Relaxed structures from a DFT study of these cases:
- (tert-butylimido)tris(dimethylamido)tantalum adsorbed on a full inhibitor layer of (dimethylamino)trimethylsilane (bound by SiMe3(NMe2) + H* → SiC3H9* + C2H7N; 0.7 per nm²) on methylated amorphous SiO2 (a model of SiOCH), with 2.8 Si-CH3 and 1.4 OH per nm²
- the reaction O-H* + Ta(NtBu)(NMe2)3 → O-Ta(NtBu)(NMe2)2* + HNMe2 (Ta(NtBu)(NMe2)3 = (tert-butylimido)tris(dimethylamido)tantalum) at a full inhibitor layer of (dimethylamino)trimethylsilane (bound by SiMe3(NMe2) + H* → SiC3H9* + C2H7N; 0.7 per nm²) on methylated amorphous SiO2 (a model of SiOCH), with 2.8 Si-CH3 and 1.4 OH per nm²
- the reaction O-H* + Ta(NtBu)(NMe2)3 → O-Ta(NHtBu)(NMe2)3* (Ta(NtBu)(NMe2)3 = (tert-butylimido)tris(dimethylamido)tantalum) at a full inhibitor layer of (dimethylamino)trimethylsilane (bound by SiMe3(NMe2) + H* → SiC3H9* + C2H7N; 0.7 per nm²) on methylated amorphous SiO2 (a model of SiOCH), with 2.8 Si-CH3 and 1.4 OH per nm²
- the reaction O-[C3H9Si]* + Ta(NtBu)(NMe2)3 → O-Ta(NtBu)(NMe2)2* + [C3H9Si]NMe2 (Ta(NtBu)(NMe2)3 = (tert-butylimido)tris(dimethylamido)tantalum) at a full inhibitor layer of (dimethylamino)trimethylsilane (bound by SiMe3(NMe2) + H* → SiC3H9* + C2H7N; 0.7 per nm²) on methylated amorphous SiO2 (a model of SiOCH), with 2.8 Si-CH3 and 1.4 OH per nm²

They can include metastable forms and reference structures, such as a clean host or a free molecule. Learned potentials proposed many of the starting structures, and made any amorphous part.

A slab (C17H55N4O56Si30Ta), relaxed in r2SCAN+rVV10 with the first 34 atoms held:
163
Lattice="12.0481 0 0 -0.1842 12.0409 0 0 0 30" pbc="T T F"
H 6.495 8.504 6
H 1.397 2.37 6.221
H 5.891 4.253 6.189
H 11.44 11.547 6.236
O 0.269 11.591 6.618
O 0.771 2.226 6.933
O 8.161 3.645 7.092
H 10.633 4.226 7.212
Si 6.606 3.958 7.436
Si 6.571 8.685 7.449
Si 0.771 0.764 7.654
O 7.192 10.182 7.744
H 2.94 4.14 7.884
Si 9.444 3.98 8.027
O 5.941 2.668 8.148
O 7.549 7.546 8.092
O 5.076 8.57 8.086
O 2.237 0.405 8.21
O 6.488 5.182 8.481
O 9.145 0.083 8.704
O 11.695 0.874 8.784
O 9.067 5.368 8.81
O 3.884 10.753 8.875
O 9.703 2.679 8.951
Si 7.654 6.183 8.968
Si 7.948 10.878 9.001
Si 3.326 0.06 9.346
Si 10.2 1.178 9.301
Si 4.285 9.267 9.312
O 8.806 9.659 9.647
O 2.968 8.441 9.835
O 6.863 11.426 10.101
O 5.329 9.28 10.562
O 2.308 11.819 10.685
Si 3.016 4.299 9.331
O 3.004 5.893 9.483
O 4.473 1.165 9.663
Si 5.367 2.515 9.669
O 4.385 3.747 9.99
O 1.803 3.593 10.145
O 7.304 6.464 10.516
Si 2.845 7.029 10.59
O 6.54 2.631 10.806
O 10.326 1.084 10.902
Si 9.201 9.478 11.212
O 1.405 6.809 11.306
O 11.729 3.264 11.535
O 10.682 10.021 11.465
O 4.128 7.041 11.596
Si 1.299 3.319 11.662
O 9.016 7.965 11.723
Si 7.095 11.468 11.714
Si 10.475 2.33 11.924
O 9.049 3.153 11.869
Si 4.969 8.407 11.923
Si 7.584 2.414 12.03
Si 7.672 7.087 11.955
Si 2.001 0.302 12.128
O 7.937 0.848 12.054
O 8.177 10.351 12.098
O 1.969 1.936 12.215
O 0.308 11.843 12.313
O 6.408 7.964 12.519
O 1.687 4.581 12.635
O 5.866 11.273 12.746
Si 1.155 6.125 12.764
Si 11.442 10.605 12.762
O 3.984 9.26 12.879
O 7.997 5.953 13.033
O 0.305 9.364 13.248
O 2.726 11.627 13.261
O 10.783 1.811 13.409
O 11.696 6.122 13.368
O 7.078 2.758 13.532
H 9.257 3.887 13.707
O 1.925 7.168 13.765
O 10.409 11.225 13.865
Si 3.347 10.294 13.958
Si 1.129 8.492 14.339
Si 5.96 11.25 14.411
Si 10.339 0.687 14.483
O 9.21 4.264 14.596
Si 8.507 5.742 14.569
H 7.011 9.096 14.71
H 8.252 10.345 14.749
O 8.786 0.989 14.805
H 4.39 3.64 14.842
O 6.241 0.73 14.935
Si 7.402 1.862 14.895
Si 11.291 6.497 14.942
O 2.257 9.512 14.881
H 2.647 3.835 15.014
O 9.696 6.8 14.957
O 4.513 10.75 14.953
C 7.238 10.104 15.06
O 0.019 7.899 15.355
C 3.609 4.058 15.497
H 3.733 5.141 15.537
H 6.253 5.367 15.462
C 7.111 5.985 15.73
H 6.797 7.029 15.678
O 11.241 0.855 15.793
H 11.487 4.194 15.785
C 11.838 5.176 16.103
H 4.166 1.51 16.222
H 0.881 5.156 16.174
H 7.187 10.105 16.152
H 2.426 1.849 16.331
H 4.547 7.658 16.342
C 7.29 2.75 16.489
H 6.349 3.292 16.604
H 8.123 3.422 16.674
C 3.403 2.057 16.792
N 3.667 3.487 16.827
H 7.375 5.775 16.768
H 2.098 7.244 16.821
H 11.454 5.371 17.108
H 0.34 10.392 17.083
H 4.521 9.184 17.233
H 1.447 11.756 17.232
H 7.297 1.969 17.254
C 4.661 8.106 17.332
H 9.435 10.672 17.257
Si 11.306 0.433 17.393
H 2.064 8.838 17.593
C 0.52 11.328 17.618
H 8.849 0.165 17.672
H 5.676 7.908 17.686
H 3.375 1.632 17.804
C 2.228 7.773 17.765
C 9.546 11.585 17.847
H 10.669 2.7 18.111
H 0.378 2.521 18.153
C 3.635 7.511 18.302
C 11.48 2.011 18.361
N 3.828 6.093 18.415
H 1.471 7.408 18.463
Ta 3.909 4.337 18.622
H 0.674 11.079 18.671
H 9.551 11.298 18.902
H 5.415 1.851 19.22
H 11.43 1.819 19.436
H 7.094 2.353 19.394
N 5.695 3.934 19.436
H 7.676 4.657 19.38
H 6.416 5.884 19.648
H 3.631 9.237 19.624
C 6.07 2.565 19.731
C 3.797 8.158 19.683
N 2.447 3.803 19.879
C 6.714 4.862 19.877
H 1.322 5.565 19.875
H 4.801 7.981 20.071
H 3.361 1.924 20.184
H 0.384 4.099 20.218
H 1.603 1.919 20.352
C 1.348 4.601 20.381
H 3.078 7.731 20.385
C 2.509 2.513 20.536
H 6.028 2.349 20.809
H 6.89 4.786 20.96
H 1.446 4.78 21.462
H 2.621 2.622 21.625

A slab (C17H55N4O56Si30Ta), relaxed in r2SCAN+rVV10 with the first 34 atoms held:
163
Lattice="12.0481 0 0 -0.1842 12.0409 0 0 0 30" pbc="T T F"
H 6.495 8.504 6
H 1.397 2.37 6.221
H 5.891 4.253 6.189
H 11.44 11.547 6.236
O 0.269 11.591 6.618
O 0.771 2.226 6.933
O 8.161 3.645 7.092
H 10.633 4.226 7.212
Si 6.606 3.958 7.436
Si 6.571 8.685 7.449
Si 0.771 0.764 7.654
O 7.192 10.182 7.744
H 2.94 4.14 7.884
Si 9.444 3.98 8.027
O 5.941 2.668 8.148
O 7.549 7.546 8.092
O 5.076 8.57 8.086
O 2.237 0.405 8.21
O 6.488 5.182 8.481
O 9.145 0.083 8.704
O 11.695 0.874 8.784
O 9.067 5.368 8.81
O 3.884 10.753 8.875
O 9.703 2.679 8.951
Si 7.654 6.183 8.968
Si 7.948 10.878 9.001
Si 3.326 0.06 9.346
Si 10.2 1.178 9.301
Si 4.285 9.267 9.312
O 8.806 9.659 9.647
O 2.968 8.441 9.835
O 6.863 11.426 10.101
O 5.329 9.28 10.562
O 2.308 11.819 10.685
Si 3.014 4.299 9.332
O 3.003 5.893 9.476
O 4.473 1.165 9.664
Si 5.368 2.516 9.671
O 4.384 3.748 9.989
O 1.803 3.598 10.157
O 7.305 6.467 10.514
Si 2.848 7.026 10.586
O 6.537 2.635 10.813
O 10.331 1.084 10.902
Si 9.207 9.481 11.209
O 1.413 6.796 11.31
O 11.73 3.26 11.55
O 10.69 10.022 11.458
O 4.137 7.036 11.586
Si 1.301 3.315 11.672
O 9.024 7.969 11.718
Si 7.097 11.467 11.715
Si 10.475 2.324 11.932
O 9.049 3.151 11.877
Si 7.68 7.092 11.95
Si 4.974 8.402 11.92
O 7.938 0.848 12.045
Si 7.583 2.412 12.037
Si 2.011 0.296 12.133
O 8.184 10.353 12.096
O 1.969 1.929 12.219
O 0.326 11.82 12.333
O 6.414 7.965 12.518
O 1.691 4.571 12.654
Si 1.163 6.117 12.77
Si 11.448 10.586 12.766
O 5.874 11.274 12.756
O 3.986 9.25 12.876
O 8.017 5.959 13.023
O 0.287 9.327 13.254
O 2.751 11.627 13.258
O 10.779 1.792 13.412
O 11.705 6.125 13.381
O 7.084 2.745 13.545
H 9.239 3.898 13.701
O 1.941 7.161 13.766
O 10.416 11.201 13.869
Si 3.358 10.289 13.955
Si 1.136 8.478 14.341
Si 5.967 11.248 14.422
Si 10.335 0.663 14.482
O 9.22 4.283 14.588
Si 8.509 5.757 14.566
H 7.024 9.098 14.731
H 8.265 10.346 14.715
O 8.774 0.94 14.781
Si 7.41 1.839 14.904
O 2.255 9.514 14.87
O 6.229 0.728 14.957
Si 11.294 6.493 14.955
O 9.701 6.81 14.971
O 4.527 10.72 14.958
C 7.261 10.112 15.059
H 4.511 3.486 15.239
H 6.25 5.338 15.368
O 0.058 7.872 15.387
H 6.725 7.018 15.607
H 2.806 3.505 15.694
H 3.729 5.022 15.654
C 7.072 5.984 15.68
O 11.218 0.842 15.801
H 11.394 4.198 15.839
C 3.783 3.963 15.915
H 0.871 5.07 16.083
C 11.829 5.16 16.107
H 7.246 10.13 16.151
H 3.038 7.519 16.279
C 7.416 2.728 16.503
H 8.332 3.301 16.625
H 6.558 3.381 16.669
H 7.292 5.784 16.729
H 5.246 8.551 16.779
H 0.688 10.539 17.019
H 4.815 1.791 17.051
H 11.537 5.401 17.133
H 1.743 0.022 17.178
H 9.712 10.419 17.16
H 7.386 1.953 17.275
N 4.142 3.791 17.307
C 2.996 7.273 17.346
Si 11.348 0.37 17.383
H 2.342 6.4 17.454
H 3.147 1.958 17.617
C 0.716 11.485 17.567
H 8.766 11.832 17.644
C 4.155 2.39 17.692
C 5.179 8.166 17.805
C 9.715 11.311 17.793
N 4.328 6.998 17.861
H 2.518 8.112 17.869
H 0.097 2.589 18.113
H 6.179 7.918 18.158
H 10.392 2.47 18.277
H 8.515 4.727 18.294
C 11.33 1.923 18.408
H 4.777 8.98 18.425
H 0.924 11.255 18.615
H 4.49 2.277 18.727
H 1.686 4.56 18.657
Ta 4.529 5.213 18.679
H 9.752 10.977 18.833
H 8.473 6.358 18.988
C 8.539 5.294 19.226
H 11.444 1.705 19.472
H 7.408 2.804 19.5
N 6.122 5.161 19.495
C 1.792 4.664 19.741
H 9.498 5.106 19.717
N 3.178 4.897 20.109
C 7.375 4.874 20.134
H 1.134 5.482 20.071
H 1.418 3.736 20.194
C 7.474 3.372 20.429
H 8.419 3.128 20.921
H 6.653 3.063 21.08
H 7.369 6.732 21.25
C 7.463 5.663 21.447
C 3.343 4.922 21.547
H 4.389 5.085 21.8
H 8.418 5.481 21.947
H 3.015 3.974 21.997
H 2.746 5.723 22.007
H 6.659 5.368 22.124

A slab (C17H55N4O56Si30Ta), relaxed in r2SCAN+rVV10 with the first 34 atoms held:
163
Lattice="12.0481 0 0 -0.1842 12.0409 0 0 0 30" pbc="T T F"
H 6.495 8.504 6
H 1.397 2.37 6.221
H 5.891 4.253 6.189
H 11.44 11.547 6.236
O 0.269 11.591 6.618
O 0.771 2.226 6.933
O 8.161 3.645 7.092
H 10.633 4.226 7.212
Si 6.606 3.958 7.436
Si 6.571 8.685 7.449
Si 0.771 0.764 7.654
O 7.192 10.182 7.744
H 2.94 4.14 7.884
Si 9.444 3.98 8.027
O 5.941 2.668 8.148
O 7.549 7.546 8.092
O 5.076 8.57 8.086
O 2.237 0.405 8.21
O 6.488 5.182 8.481
O 9.145 0.083 8.704
O 11.695 0.874 8.784
O 9.067 5.368 8.81
O 3.884 10.753 8.875
O 9.703 2.679 8.951
Si 7.654 6.183 8.968
Si 7.948 10.878 9.001
Si 3.326 0.06 9.346
Si 10.2 1.178 9.301
Si 4.285 9.267 9.312
O 8.806 9.659 9.647
O 2.968 8.441 9.835
O 6.863 11.426 10.101
O 5.329 9.28 10.562
O 2.308 11.819 10.685
Si 3.016 4.299 9.331
O 3.005 5.893 9.481
O 4.474 1.164 9.663
Si 5.367 2.515 9.669
O 4.384 3.746 9.991
O 1.801 3.592 10.143
O 7.306 6.462 10.518
Si 2.846 7.029 10.589
O 6.54 2.631 10.806
O 10.327 1.086 10.903
Si 9.203 9.477 11.212
O 1.406 6.806 11.305
O 11.729 3.264 11.536
O 10.685 10.02 11.465
O 4.131 7.04 11.592
Si 1.3 3.319 11.661
O 9.019 7.965 11.723
Si 7.096 11.468 11.715
Si 10.475 2.33 11.927
O 9.049 3.154 11.87
Si 4.97 8.407 11.924
Si 7.584 2.415 12.03
Si 7.675 7.087 11.956
Si 2.002 0.3 12.129
O 7.936 0.849 12.055
O 8.179 10.351 12.097
O 1.969 1.935 12.215
O 0.31 11.84 12.318
O 6.41 7.964 12.519
O 1.69 4.58 12.634
O 5.867 11.273 12.748
Si 1.16 6.125 12.764
Si 11.44 10.603 12.767
O 3.984 9.259 12.881
O 8 5.955 13.037
O 0.297 9.36 13.262
O 2.728 11.626 13.262
O 10.782 1.811 13.411
O 11.702 6.118 13.372
O 7.075 2.761 13.531
H 9.253 3.886 13.712
O 1.932 7.173 13.758
O 10.4 11.226 13.863
Si 3.348 10.293 13.961
Si 1.133 8.489 14.344
Si 5.96 11.253 14.414
Si 10.334 0.687 14.485
O 9.21 4.264 14.601
Si 8.512 5.745 14.574
H 7.003 9.098 14.724
H 8.253 10.34 14.739
O 8.781 0.994 14.807
O 6.236 0.734 14.936
Si 7.396 1.867 14.897
H 4.444 3.747 14.855
Si 11.301 6.488 14.948
O 2.259 9.51 14.886
H 2.696 3.937 14.967
O 9.706 6.798 14.961
O 4.515 10.749 14.955
C 7.241 10.109 15.062
O 0.032 7.887 15.366
C 3.638 4.146 15.492
H 6.256 5.382 15.477
H 3.76 5.228 15.567
C 7.119 5.995 15.738
H 6.81 7.041 15.685
O 11.235 0.846 15.796
H 11.48 4.187 15.8
C 11.851 5.166 16.105
H 4.161 1.582 16.161
H 2.417 1.917 16.236
H 0.895 5.132 16.153
H 7.201 10.121 16.154
H 4.292 7.611 16.303
C 7.283 2.758 16.49
H 6.337 3.293 16.608
C 3.384 2.113 16.726
H 8.111 3.438 16.668
N 3.647 3.54 16.807
H 7.389 5.785 16.774
H 11.493 5.371 17.118
H 1.864 7.383 17.13
H 4.451 9.151 17.157
H 0.414 10.508 17.201
H 7.302 1.98 17.257
C 4.55 8.068 17.261
H 9.473 10.629 17.258
Si 11.248 0.478 17.411
H 1.428 11.941 17.375
H 5.589 7.826 17.491
H 8.799 0.09 17.619
H 3.334 1.662 17.725
C 0.512 11.462 17.727
C 9.521 11.559 17.831
H 2.072 8.973 17.883
H 10.466 2.73 18.021
C 2.18 7.898 18.038
H 0.178 2.639 18.146
C 11.297 2.092 18.333
C 3.631 7.54 18.368
N 3.756 6.113 18.465
Ta 3.826 4.35 18.629
H 1.514 7.595 18.849
H 0.632 11.24 18.791
H 9.508 11.293 18.891
H 5.294 1.84 19.177
H 11.208 1.936 19.411
H 6.976 2.327 19.371
N 5.585 3.911 19.48
H 7.563 4.642 19.501
C 5.953 2.53 19.717
C 4.026 8.178 19.707
H 3.911 9.264 19.662
N 2.327 3.791 19.83
H 6.294 5.847 19.815
H 1.247 5.578 19.912
H 5.067 7.951 19.945
C 6.592 4.816 19.991
H 3.203 1.881 20.061
H 1.444 1.902 20.21
H 0.271 4.121 20.182
C 2.358 2.47 20.43
C 1.247 4.591 20.37
H 3.397 7.79 20.51
H 5.909 2.27 20.785
H 6.747 4.677 21.071
H 2.46 2.53 21.524
H 1.347 4.712 21.459

A slab (C7H28O56Si30), relaxed in r2SCAN+rVV10 with the first 34 atoms held:
121
Lattice="12.0481 0 0 -0.1842 12.0409 0 0 0 27.5" pbc="T T F"
H 6.495 8.504 6
H 1.397 2.37 6.221
H 5.891 4.253 6.189
H 11.44 11.547 6.235
O 0.269 11.591 6.618
O 0.771 2.226 6.933
O 8.161 3.645 7.092
H 10.633 4.226 7.212
Si 6.606 3.958 7.436
Si 6.571 8.685 7.449
Si 0.771 0.764 7.654
O 7.192 10.182 7.743
H 2.94 4.14 7.884
Si 9.444 3.98 8.027
O 5.941 2.668 8.148
O 7.549 7.546 8.092
O 5.076 8.57 8.086
O 2.237 0.405 8.21
O 6.488 5.182 8.481
O 9.145 0.083 8.704
O 11.695 0.874 8.784
O 9.067 5.368 8.81
O 3.884 10.753 8.875
O 9.703 2.679 8.951
Si 7.654 6.183 8.968
Si 7.948 10.878 9
Si 3.326 0.06 9.347
Si 10.2 1.178 9.301
Si 4.285 9.267 9.312
O 8.806 9.659 9.647
O 2.968 8.441 9.835
O 6.863 11.426 10.101
O 5.329 9.28 10.562
O 2.308 11.819 10.685
Si 3.017 4.298 9.331
O 3.013 5.893 9.469
O 4.473 1.164 9.662
Si 5.367 2.514 9.67
O 4.386 3.745 9.99
O 1.804 3.599 10.15
O 7.306 6.461 10.517
Si 2.848 7.024 10.58
O 6.536 2.624 10.81
O 10.325 1.088 10.903
Si 9.202 9.481 11.212
O 1.406 6.792 11.288
O 11.726 3.265 11.535
O 10.681 10.027 11.476
O 4.133 7.033 11.584
Si 1.297 3.316 11.665
O 9.02 7.967 11.719
Si 7.093 11.466 11.715
Si 10.468 2.336 11.925
O 9.04 3.156 11.87
Si 4.968 8.401 11.918
Si 7.58 2.41 12.037
Si 7.675 7.091 11.952
Si 2.004 0.295 12.132
O 7.937 0.845 12.063
O 8.174 10.348 12.097
O 1.963 1.929 12.213
O 0.315 11.83 12.334
O 6.408 7.963 12.517
O 1.683 4.575 12.643
O 5.863 11.27 12.744
Si 1.155 6.122 12.751
Si 11.43 10.605 12.783
O 3.979 9.251 12.868
O 8.006 5.966 13.037
O 0.264 9.353 13.294
O 2.737 11.619 13.26
O 10.767 1.823 13.413
O 11.696 6.13 13.358
O 7.075 2.755 13.54
O 1.928 7.171 13.74
H 9.212 3.887 13.754
O 10.392 11.241 13.873
Si 3.353 10.282 13.956
Si 1.133 8.478 14.347
Si 5.963 11.245 14.41
Si 10.332 0.703 14.495
O 9.163 4.279 14.636
Si 8.501 5.775 14.579
H 7.076 9.115 14.662
O 8.784 1.012 14.839
H 8.275 10.398 14.751
O 6.233 0.723 14.938
Si 7.384 1.861 14.908
Si 11.304 6.479 14.939
O 2.264 9.498 14.878
O 9.713 6.806 14.966
C 7.266 10.119 15.044
O 4.528 10.717 14.95
H 6.228 5.475 15.433
O 0.065 7.851 15.39
H 11.448 4.156 15.735
C 7.098 6.063 15.727
H 6.816 7.118 15.69
O 11.247 0.874 15.794
H 0.887 5.067 16.067
C 11.843 5.12 16.056
H 7.207 10.091 16.135
C 7.236 2.773 16.494
H 6.332 3.38 16.519
H 8.095 3.403 16.705
H 7.351 5.825 16.761
H 0.468 10.39 16.973
H 11.514 5.306 17.081
H 1.536 11.789 17.088
H 7.144 2.023 17.283
H 9.535 10.634 17.283
Si 11.397 0.407 17.376
C 0.639 11.327 17.508
H 8.957 0.125 17.723
C 9.659 11.546 17.874
H 0.474 2.496 18.063
H 10.773 2.634 18.243
C 11.623 1.96 18.374
H 0.851 11.075 18.55
H 9.69 11.256 18.927
H 11.715 1.738 19.44

A slab (C17H55N4O56Si30Ta), relaxed in r2SCAN+rVV10 with the first 34 atoms held:
163
Lattice="12.0481 0 0 -0.1842 12.0409 0 0 0 30" pbc="T T F"
H 6.495 8.504 6
H 1.397 2.37 6.221
H 5.891 4.253 6.189
H 11.44 11.547 6.235
O 0.269 11.591 6.618
O 0.771 2.226 6.933
O 8.161 3.645 7.092
H 10.633 4.226 7.212
Si 6.606 3.958 7.436
Si 6.571 8.685 7.449
Si 0.771 0.764 7.654
O 7.192 10.182 7.744
H 2.94 4.14 7.884
Si 9.444 3.98 8.027
O 5.941 2.668 8.148
O 7.549 7.546 8.092
O 5.076 8.57 8.086
O 2.237 0.405 8.21
O 6.488 5.182 8.481
O 9.145 0.083 8.704
O 11.695 0.874 8.784
O 9.067 5.368 8.81
O 3.884 10.753 8.875
O 9.703 2.679 8.951
Si 7.654 6.183 8.968
Si 7.948 10.878 9.001
Si 3.326 0.06 9.346
Si 10.2 1.178 9.301
Si 4.285 9.267 9.312
O 8.806 9.659 9.647
O 2.968 8.441 9.835
O 6.863 11.426 10.101
O 5.329 9.28 10.562
O 2.308 11.819 10.685
Si 3.013 4.288 9.324
O 3.017 5.883 9.465
O 4.473 1.165 9.667
Si 5.362 2.521 9.661
O 4.377 3.746 9.99
O 1.807 3.55 10.12
O 7.335 6.382 10.546
Si 2.858 7.02 10.567
O 6.544 2.683 10.766
O 10.368 1.101 10.902
Si 9.201 9.483 11.204
O 1.404 6.779 11.255
O 10.683 10.012 11.494
Si 1.33 3.285 11.647
O 11.762 3.273 11.564
O 4.134 7.046 11.581
O 9.034 7.954 11.635
O 9.076 3.202 11.748
Si 7.111 11.503 11.732
Si 10.473 2.37 11.912
Si 7.628 2.477 11.949
Si 5.004 8.391 11.923
O 7.95 0.903 11.952
Si 7.728 7.049 11.963
Si 1.991 0.267 12.127
O 8.185 10.366 12.098
O 1.969 1.898 12.223
O 0.313 11.787 12.345
O 6.45 7.944 12.487
O 1.786 4.55 12.588
Si 1.192 6.069 12.699
Si 11.423 10.575 12.809
O 4.078 9.239 12.945
O 5.957 11.348 12.875
O 8.144 6.067 13.169
O 2.711 11.551 13.229
H 5.31 4.77 13.313
O 11.744 5.974 13.322
O 10.728 1.838 13.411
O 7.127 2.838 13.445
O 0.192 9.297 13.372
O 1.931 7.137 13.694
H 3.913 5.689 13.892
O 10.424 11.233 13.912
H 9.994 8.366 14.02
Si 3.34 10.254 13.973
C 4.938 5.397 14.135
H 8.375 9.033 14.086
H 5.549 6.293 14.175
Si 10.24 0.694 14.444
H 4.411 2.894 14.432
Si 1.096 8.383 14.361
Si 5.88 11.446 14.541
O 8.644 0.868 14.581
C 9.062 8.361 14.586
Si 8.523 6.599 14.697
Si 7.421 1.941 14.789
O 2.237 9.43 14.862
O 6.126 0.973 14.981
Si 11.503 6.105 14.96
O 4.424 10.866 14.981
H 3.069 3.796 15.122
O 9.924 5.876 15.229
C 4.117 3.512 15.292
N 4.968 4.681 15.402
O 0.059 7.617 15.371
H 1.809 0.104 15.456
H 6.844 9.41 15.532
H 8.081 10.68 15.461
H 0.128 3.829 15.572
H 9.287 8.761 15.576
C 7.027 10.48 15.603
O 7.348 6.252 15.71
H 5.195 7.891 15.747
H 1.46 4.974 15.844
O 10.925 0.961 15.866
H 8.31 3.914 15.894
C 0.38 4.835 15.919
H 1.847 1.738 16.109
H 4.177 2.901 16.188
C 7.874 2.974 16.236
C 1.664 0.691 16.365
H 3.545 7.95 16.385
H 11.522 10.088 16.516
H 6.749 10.79 16.618
C 4.606 7.996 16.661
H 8.627 2.446 16.827
H 7.014 3.159 16.889
Si 11.992 0.459 17.025
H 0.112 4.904 16.977
Ta 5.946 5.381 17.001
H 2.432 0.381 17.078
H 4.797 8.996 17.071
C 11.445 10.714 17.409
H 8.647 5.614 17.491
H 5.109 1.527 17.555
N 4.937 6.959 17.62
H 7.91 7.824 17.672
H 10.429 10.601 17.799
H 3.001 2.993 17.989
N 5.388 4.15 18.193
N 7.971 5.799 18.229
H 0.089 10.312 18.153
H 11.911 2.584 18.281
C 11.686 1.54 18.511
C 5.401 1.73 18.587
H 6.492 1.681 18.647
H 3.059 7.023 18.585
C 8.095 7.23 18.565
H 10.643 1.479 18.831
C 4.133 7.089 18.816
C 3.361 3.13 19.009
C 4.899 3.107 19.05
H 9.09 7.461 18.962
H 8.24 3.913 19.107
H 4.993 0.939 19.223
H 7.344 7.482 19.314
H 4.301 8.067 19.29
H 0.265 1.245 19.355
H 2.993 4.092 19.37
C 8.303 4.963 19.388
H 4.384 6.304 19.526
H 2.943 2.337 19.636
H 9.307 5.183 19.767
H 7.577 5.15 20.177
C 5.346 3.328 20.502
H 6.427 3.224 20.598
H 5.061 4.327 20.841
H 4.876 2.594 21.162

A slab (C15H48N3O56Si30Ta), relaxed in r2SCAN+rVV10 with the first 34 atoms held:
153
Lattice="12.0481 0 0 -0.1842 12.0409 0 0 0 30" pbc="T T F"
H 6.495 8.504 6
H 1.397 2.37 6.221
H 5.891 4.253 6.189
H 11.44 11.547 6.236
O 0.269 11.591 6.618
O 0.771 2.226 6.933
O 8.161 3.645 7.092
H 10.633 4.226 7.212
Si 6.606 3.958 7.436
Si 6.571 8.685 7.449
Si 0.771 0.764 7.654
O 7.192 10.182 7.744
H 2.94 4.14 7.884
Si 9.444 3.98 8.027
O 5.941 2.668 8.148
O 7.549 7.546 8.092
O 5.076 8.57 8.086
O 2.237 0.405 8.21
O 6.488 5.182 8.481
O 9.145 0.083 8.704
O 11.695 0.874 8.784
O 9.067 5.368 8.81
O 3.884 10.753 8.875
O 9.703 2.679 8.951
Si 7.654 6.183 8.968
Si 7.948 10.878 9.001
Si 3.326 0.06 9.346
Si 10.2 1.178 9.301
Si 4.285 9.267 9.312
O 8.806 9.659 9.647
O 2.968 8.441 9.835
O 6.863 11.426 10.101
O 5.329 9.28 10.562
O 2.308 11.819 10.685
Si 3.017 4.288 9.324
O 3.028 5.884 9.463
O 4.473 1.163 9.665
Si 5.363 2.518 9.66
O 4.379 3.743 9.991
O 1.808 3.554 10.12
O 7.323 6.372 10.549
Si 2.859 7.019 10.566
O 6.548 2.67 10.76
O 10.367 1.105 10.902
Si 9.191 9.48 11.207
O 1.407 6.77 11.252
O 10.675 9.982 11.525
Si 1.331 3.285 11.647
O 11.763 3.28 11.564
O 4.126 7.046 11.592
O 9.01 7.948 11.623
O 9.074 3.206 11.739
Si 7.106 11.508 11.729
Si 10.472 2.376 11.91
Si 7.629 2.477 11.949
Si 4.991 8.398 11.926
O 7.953 0.901 11.97
Si 7.704 7.052 11.963
Si 1.967 0.261 12.119
O 8.174 10.365 12.096
O 1.957 1.891 12.22
O 0.285 11.787 12.319
O 6.429 7.939 12.498
O 1.808 4.542 12.59
Si 1.213 6.062 12.7
Si 11.416 10.575 12.828
O 5.932 11.355 12.846
O 4.066 9.249 12.942
O 8.122 6.102 13.199
O 2.659 11.534 13.232
O 11.766 5.965 13.32
O 10.719 1.851 13.411
O 7.125 2.854 13.439
O 0.211 9.315 13.408
O 1.955 7.132 13.691
H 10.108 8.406 13.929
O 10.417 11.253 13.919
H 8.504 9.115 14.034
Si 3.321 10.256 13.975
Si 1.114 8.369 14.375
Si 10.242 0.716 14.461
C 9.191 8.431 14.515
Si 5.859 11.458 14.513
O 8.65 0.904 14.629
Si 8.602 6.7 14.667
Si 7.404 1.959 14.792
H 4.588 4.061 14.813
O 6.11 0.983 14.95
H 4.895 5.794 14.857
O 2.26 9.405 14.888
Si 11.517 6.079 14.959
O 4.397 10.907 14.961
O 9.929 5.897 15.201
H 1.922 0.355 15.425
C 4.397 4.975 15.39
H 3.32 5.177 15.363
O 0.094 7.577 15.379
H 6.798 9.374 15.41
H 8.049 10.637 15.412
H 9.444 8.823 15.502
C 6.992 10.44 15.537
H 11.943 3.773 15.601
H 1.384 4.721 15.745
O 7.397 6.513 15.711
O 10.961 0.985 15.862
C 0.305 4.742 15.901
H 8.535 3.724 16.02
H 4.266 7.819 16.017
H 1.823 1.963 16.135
C 7.732 3.016 16.24
H 11.692 10.175 16.348
C 1.717 0.897 16.352
H 6.853 3.583 16.549
H 6.715 10.69 16.567
N 4.895 4.846 16.754
H 4.318 9.383 16.819
H 4.573 2.763 16.873
Si 0.017 0.511 17
H 0.12 4.871 16.971
C 4.247 8.307 16.998
H 2.498 0.62 17.065
H 8.051 2.391 17.076
Ta 6.254 6.196 17.249
C 11.658 10.727 17.291
C 4.358 3.687 17.432
H 3.265 8.1 17.448
H 3.266 3.757 17.533
N 5.334 7.84 17.843
H 10.691 10.516 17.755
H 0.388 10.318 17.939
H 9.445 4.341 18.227
H 11.773 2.569 18.333
H 4.791 3.605 18.428
C 11.691 1.497 18.532
N 7.117 5.609 18.683
H 9.765 6.018 18.688
H 10.677 1.303 18.89
H 5.518 9.622 18.947
C 9.448 5.042 19.063
C 5.373 8.544 19.105
H 0.335 1.253 19.341
H 7.559 3.058 19.349
C 8.045 5.144 19.676
H 6.187 8.167 19.721
H 4.43 8.421 19.659
H 10.174 4.698 19.805
C 7.594 3.767 20.177
H 8.39 7.118 20.503
H 6.597 3.834 20.616
C 8.066 6.134 20.847
H 8.283 3.385 20.935
H 7.07 6.229 21.281
H 8.755 5.796 21.626
